Relaxed structures: P42/mnm TaO2(110) on P21/c La2SiO5(010)

6 cells of TaO2(110) on 2 of La2SiO5(010), with [1-10] along [001]; the film is strained by +4.9% and −1.9% in the plane and −1.3% along its normal. The learned potential PET-MAD placed the film on the substrate, for up to three pairs of terminations. DFT then relaxed up to 6 Å on each side of the interface, with the rest of the substrate held and the rest of the film rigid, and the same atoms of each slab alone.

The interface (40 La, 196 O, 20 Si and 48 Ta atoms), relaxed in r2SCAN+rVV10:
304
Lattice="7.0117 0 0 1.0877 17.5877 0 0 0 46.08" pbc="T T F"
O 6.731 3.738 7.033
O 3.769 12.532 7.033
O 6.83 1.078 7.82
O 1.026 7.808 7.83
O 3.867 9.871 7.82
O 5.076 16.602 7.83
La 5.91 8.633 7.877
La 2.948 17.427 7.877
La 0.918 5.48 8.08
La 4.968 14.274 8.08
Si 6.632 2.646 8.188
Si 3.67 11.44 8.188
O 5.764 6.298 8.265
O 2.802 15.091 8.265
O 3.266 5.423 8.618
O 7.315 14.217 8.618
O 5.292 2.623 9.187
O 0.806 3.132 9.245
O 2.33 11.416 9.187
O 4.856 11.926 9.245
Si 4.555 6.111 9.335
Si 1.593 14.904 9.335
La 5.159 0.142 9.513
La 2.197 8.936 9.513
O 2.796 0.94 9.634
O 6.845 9.734 9.634
O 4.349 7.703 9.748
O 1.387 16.497 9.748
La 3.096 3.392 10.027
La 7.146 12.186 10.027
O 4.907 5.214 10.635
O 1.945 14.008 10.635
O 1.329 5.254 10.671
O 5.379 14.048 10.671
La 6.537 3.397 11.393
La 3.575 12.191 11.393
O 0.948 7.767 11.53
O 4.997 16.561 11.53
La 1.575 0.075 11.578
O 6.346 0.999 11.554
La 5.625 8.869 11.578
O 3.384 9.793 11.554
O 1.717 2.571 12.005
Si 1.122 6.204 11.951
O 5.767 11.365 12.005
Si 5.171 14.997 11.951
O 4.192 3.191 12.27
O 1.23 11.985 12.27
O 6.881 5.59 12.81
O 3.919 14.383 12.81
Si 2.915 2.626 13.113
O 2.348 6.218 13.059
Si 6.964 11.42 13.113
O 6.398 15.012 13.059
O 3.111 1.05 13.522
O 4.709 7.8 13.477
La 2.444 8.693 13.464
O 7.161 9.844 13.522
O 1.747 16.594 13.477
La 6.494 17.486 13.464
La 4.545 5.372 13.683
La 1.583 14.166 13.683
O 2.676 3.582 14.385
O 6.182 3.582 14.424
O 3.22 12.375 14.424
O 6.726 12.375 14.385
La 1.04 5.372 15.125
La 5.089 14.166 15.125
O 6.617 1.05 15.286
O 1.203 7.8 15.331
La 5.95 8.693 15.345
O 3.655 9.844 15.286
O 5.253 16.594 15.331
La 2.988 17.486 15.345
Si 6.421 2.626 15.695
O 5.854 6.218 15.749
Si 3.459 11.42 15.695
O 2.892 15.012 15.749
O 3.375 5.59 15.999
O 7.425 14.383 15.999
O 0.674 3.204 16.56
O 4.724 11.998 16.56
O 5.208 2.575 16.81
O 2.246 11.369 16.81
Si 4.641 6.167 16.864
Si 1.679 14.961 16.864
La 5.111 0.101 17.215
O 2.846 0.994 17.228
La 2.149 8.895 17.215
O 6.896 9.788 17.228
O 4.444 7.744 17.273
O 1.482 16.538 17.273
La 3.01 3.422 17.434
La 7.06 12.216 17.434
O 4.879 5.212 18.136
O 1.917 14.006 18.136
O 1.373 5.212 18.174
O 5.423 14.006 18.174
La 6.516 3.422 18.876
La 3.554 12.216 18.876
O 0.938 7.744 19.037
O 4.988 16.538 19.037
La 1.605 0.101 19.095
O 6.352 0.994 19.082
La 5.655 8.895 19.095
O 3.39 9.788 19.082
Si 1.135 6.167 19.446
Si 5.185 14.961 19.446
O 1.702 2.575 19.5
O 5.751 11.369 19.5
O 4.18 3.204 19.75
O 1.218 11.998 19.75
O 6.824 5.62 20.242
O 3.997 14.253 20.371
O 2.337 6.199 20.532
Si 2.92 2.626 20.605
Si 6.97 11.423 20.606
O 6.42 15.059 20.565
O 4.679 7.802 21.015
La 2.369 8.752 21.041
O 7.094 9.85 20.971
O 1.837 16.584 21.038
La 6.529 17.527 20.994
O 3.093 1.062 21.088
La 4.458 5.442 21.121
La 1.664 14.192 21.235
O 6.243 3.362 21.55
O 6.848 12.51 21.81
O 2.681 3.615 21.86
La 0.797 5.329 22.462
O 0.914 7.585 22.545
La 5.281 14.165 22.701
O 6.762 0.945 22.823
O 2.745 12.254 22.791
Si 6.356 2.558 22.947
O 3.717 9.785 22.903
O 5.36 16.636 22.911
La 3.058 17.41 22.929
La 5.895 8.631 22.993
O 3.157 15.018 23.017
O 2.949 5.961 23.407
O 5.499 6.065 23.4
O 0.626 9.946 23.606
Si 3.722 11.266 23.649
O 4.912 2.446 23.687
O 0.527 3.264 23.785
O 5.176 11.947 23.825
O 7.885 14.637 23.859
La 7.677 11.999 24.337
La 2.768 3.197 24.359
Si 4.223 6.081 24.415
Si 2.394 14.816 24.483
La 1.981 8.488 24.601
La 5.144 0.27 24.771
O 3.108 10.797 25.15
O 2.954 16.196 25.217
O 2.953 1.141 25.303
O 4.087 7.435 25.319
O 2.97 13.567 25.334
O 3.942 4.855 25.447
O 7.033 7.64 25.649
O 6.668 4.736 25.926
O 6.548 1.635 26.198
O 7.138 10.608 26.245
O 7.085 13.312 26.23
O 7.417 16.508 26.229
O 1.814 3.245 26.901
O 2.16 8.967 27.041
O 5.059 14.892 26.997
Ta 6.546 3.3 27.102
O 1.925 6.203 27.081
O 4.552 3.057 27.225
Ta 6.922 6.297 27.213
O 4.868 9.117 27.235
Ta 3.457 10.705 27.195
Ta 7.164 14.911 27.213
Ta 3.717 16.465 27.187
O 4.375 0.151 27.282
Ta 6.779 8.919 27.26
Ta 3.549 13.38 27.33
Ta 2.902 1.567 27.4
Ta 3.362 4.815 27.42
O 5.061 11.962 27.379
O 2.154 14.961 27.448
Ta 3.521 7.453 27.476
O 1.25 0.326 27.625
O 5.012 6.008 27.599
O 1.968 12.061 27.588
Ta 7.018 11.925 27.82
Ta 6.341 0.326 27.885
O 6.92 4.64 28.656
O 6.556 2.076 28.766
O 7.081 7.622 28.774
O 7.06 10.212 28.78
O 7.024 13.688 28.77
O 7.086 16.196 28.782
O 3.464 10.406 29.146
O 3.889 16.243 29.127
O 3.025 1.701 29.331
O 3.105 4.367 29.261
O 3.709 13.461 29.288
O 3.38 7.637 29.366
Ta 6.737 4.733 30.645
Ta 2.915 0.031 30.695
Ta 6.489 1.591 30.704
Ta 3.291 5.953 30.681
O 5.249 6.228 30.743
Ta 6.857 7.489 30.742
Ta 7.086 10.675 30.712
Ta 3.624 11.817 30.701
Ta 7.174 13.308 30.711
O 1.742 14.92 30.743
Ta 3.829 14.94 30.736
Ta 7.427 16.529 30.708
O 1.015 0.299 30.807
O 4.827 0.388 30.831
O 1.077 3.183 30.828
Ta 3.108 3.159 30.827
O 5.163 3.294 30.781
O 1.349 6.121 30.814
O 1.415 9.009 30.827
Ta 3.433 9.148 30.76
O 5.502 9.063 30.759
O 1.712 12.037 30.804
O 5.54 12.09 30.808
O 5.823 14.967 30.848
O 2.997 1.705 32.214
O 3.178 4.636 32.214
O 3.359 7.567 32.214
O 3.541 10.499 32.214
O 3.722 13.43 32.214
O 3.903 16.361 32.214
O 6.508 1.705 32.768
O 6.689 4.636 32.768
O 6.87 7.568 32.768
O 7.052 10.499 32.768
O 7.233 13.43 32.768
O 7.414 16.361 32.768
Ta 6.411 0.239 34.165
Ta 6.592 3.17 34.165
Ta 6.773 6.102 34.165
Ta 6.954 9.033 34.165
Ta 7.136 11.964 34.165
Ta 7.317 14.895 34.165
O 4.392 0.174 34.268
O 1.415 0.298 34.286
Ta 2.996 1.705 34.25
O 4.574 3.106 34.268
O 1.596 3.229 34.286
Ta 3.177 4.636 34.25
O 4.755 6.037 34.268
O 1.778 6.161 34.286
Ta 3.358 7.568 34.25
O 4.936 8.968 34.268
O 1.959 9.092 34.286
Ta 3.539 10.499 34.25
O 5.117 11.899 34.268
O 2.14 12.023 34.286
Ta 3.721 13.43 34.25
O 5.299 14.831 34.268
O 2.321 14.955 34.286
Ta 3.902 16.362 34.25
O 6.488 1.707 35.649
O 6.669 4.638 35.649
O 6.851 7.569 35.649
O 7.032 10.501 35.649
O 7.213 13.432 35.649
O 7.394 16.363 35.649
O 3.015 1.701 36.347
O 3.196 4.633 36.347
O 3.378 7.564 36.347
O 3.559 10.495 36.347
O 3.74 13.426 36.347
O 3.921 16.358 36.347
Ta 6.522 1.692 37.504
Ta 6.704 4.623 37.504
Ta 6.885 7.555 37.504
Ta 7.066 10.486 37.504
Ta 7.248 13.417 37.504
Ta 7.429 16.349 37.504
Ta 2.936 0.236 37.82
Ta 3.117 3.167 37.82
Ta 3.299 6.099 37.82
Ta 3.48 9.03 37.82
Ta 3.661 11.961 37.82
Ta 3.842 14.893 37.82
O 0.824 0.196 37.92
O 5.035 0.266 37.937
O 1.005 3.128 37.92
O 5.216 3.197 37.937
O 1.187 6.059 37.92
O 5.398 6.129 37.937
O 1.368 8.99 37.92
O 5.579 9.06 37.937
O 1.549 11.921 37.92
O 5.76 11.991 37.937
O 1.73 14.853 37.92
O 5.941 14.923 37.937
O 3.012 1.701 39.032
O 3.194 4.633 39.032
O 3.375 7.564 39.032
O 3.556 10.495 39.032
O 3.738 13.426 39.032
O 3.919 16.358 39.032

The strained slab of P42/mnm TaO2(110) alone (96 O and 48 Ta atoms), relaxed in r2SCAN+rVV10:
144
Lattice="7.0117 0 0 1.0877 17.5877 0 0 0 26.88" pbc="T T F"
O 6.491 1.674 6.888
O 6.699 4.528 6.884
O 6.853 7.537 6.888
O 7.062 10.39 6.884
O 7.216 13.399 6.888
O 7.425 16.253 6.884
O 1.44 0.229 7.948
O 1.803 6.092 7.949
O 2.165 11.955 7.949
O 4.383 0.123 7.963
Ta 6.421 0.163 8.018
O 4.746 5.986 7.963
Ta 6.784 6.026 8.018
O 5.108 11.848 7.963
Ta 7.146 11.888 8.018
O 4.48 3.089 8.065
Ta 6.593 3.101 8.14
O 1.7 3.176 8.081
O 2.063 9.039 8.081
O 4.843 8.952 8.065
Ta 6.955 8.964 8.14
O 5.205 14.814 8.064
Ta 7.318 14.826 8.14
O 2.425 14.901 8.08
Ta 2.983 1.553 8.289
Ta 3.346 7.415 8.289
Ta 3.709 13.278 8.289
Ta 3.2 4.683 8.423
Ta 3.563 10.546 8.424
Ta 3.925 16.408 8.424
O 6.503 1.597 9.546
O 6.67 4.594 9.541
O 6.866 7.46 9.546
O 7.032 10.456 9.541
O 7.228 13.323 9.546
O 7.394 16.319 9.541
O 3.011 1.711 10.145
O 3.374 7.573 10.145
O 3.737 13.437 10.145
O 3.198 4.587 10.273
O 3.561 10.449 10.274
O 3.923 16.312 10.273
O 0.941 0.04 11.601
O 4.838 0.171 11.617
Ta 6.478 1.518 11.646
O 1.017 3.05 11.64
O 5.136 3.122 11.648
Ta 6.689 4.688 11.647
O 1.303 5.903 11.601
O 5.201 6.033 11.617
Ta 6.841 7.38 11.647
O 1.379 8.913 11.64
O 5.499 8.985 11.648
Ta 7.051 10.551 11.647
O 1.666 11.765 11.601
O 5.563 11.896 11.617
Ta 7.203 13.243 11.646
O 1.742 14.775 11.64
O 5.862 14.848 11.648
Ta 7.413 16.413 11.647
Ta 2.883 0.354 11.699
Ta 3.064 3.064 11.718
Ta 3.245 6.216 11.7
Ta 3.427 8.926 11.718
Ta 3.608 12.079 11.699
Ta 3.789 14.789 11.718
O 2.998 1.671 13.152
O 3.18 4.602 13.152
O 3.361 7.533 13.152
O 3.542 10.465 13.152
O 3.723 13.396 13.152
O 3.905 16.327 13.152
O 6.51 1.671 13.706
O 6.691 4.602 13.706
O 6.872 7.534 13.706
O 7.053 10.465 13.706
O 7.235 13.396 13.706
O 7.416 16.327 13.706
Ta 6.412 0.205 15.102
Ta 6.593 3.136 15.102
Ta 6.775 6.067 15.102
Ta 6.956 8.999 15.102
Ta 7.137 11.93 15.102
Ta 7.319 14.861 15.102
O 4.394 0.14 15.205
O 1.417 0.264 15.223
Ta 2.997 1.671 15.188
O 4.575 3.071 15.205
O 1.598 3.195 15.223
Ta 3.179 4.602 15.188
O 4.756 6.003 15.205
O 1.779 6.127 15.223
Ta 3.36 7.534 15.188
O 4.938 8.934 15.205
O 1.96 9.058 15.223
Ta 3.541 10.465 15.188
O 5.119 11.865 15.205
O 2.142 11.989 15.223
Ta 3.723 13.396 15.188
O 5.3 14.796 15.205
O 2.323 14.92 15.223
Ta 3.904 16.327 15.188
O 6.49 1.673 16.587
O 6.671 4.604 16.587
O 6.852 7.535 16.587
O 7.034 10.466 16.587
O 7.215 13.398 16.587
O 7.396 16.329 16.587
O 3.017 1.667 17.284
O 3.198 4.598 17.284
O 3.379 7.53 17.284
O 3.561 10.461 17.284
O 3.742 13.392 17.284
O 3.923 16.323 17.284
Ta 6.524 1.658 18.441
Ta 6.705 4.589 18.441
Ta 6.887 7.52 18.441
Ta 7.068 10.452 18.441
Ta 7.249 13.383 18.441
Ta 7.431 16.314 18.441
Ta 2.938 0.202 18.757
Ta 3.119 3.133 18.757
Ta 3.3 6.065 18.757
Ta 3.482 8.996 18.757
Ta 3.663 11.927 18.757
Ta 3.844 14.858 18.757
O 0.826 0.162 18.857
O 5.037 0.232 18.874
O 1.007 3.093 18.857
O 5.218 3.163 18.874
O 1.188 6.025 18.857
O 5.399 6.094 18.874
O 1.369 8.956 18.857
O 5.58 9.026 18.874
O 1.551 11.887 18.857
O 5.762 11.957 18.874
O 1.732 14.818 18.857
O 5.943 14.888 18.874
O 3.014 1.667 19.969
O 3.195 4.598 19.969
O 3.377 7.53 19.969
O 3.558 10.461 19.969
O 3.739 13.392 19.969
O 3.921 16.324 19.969
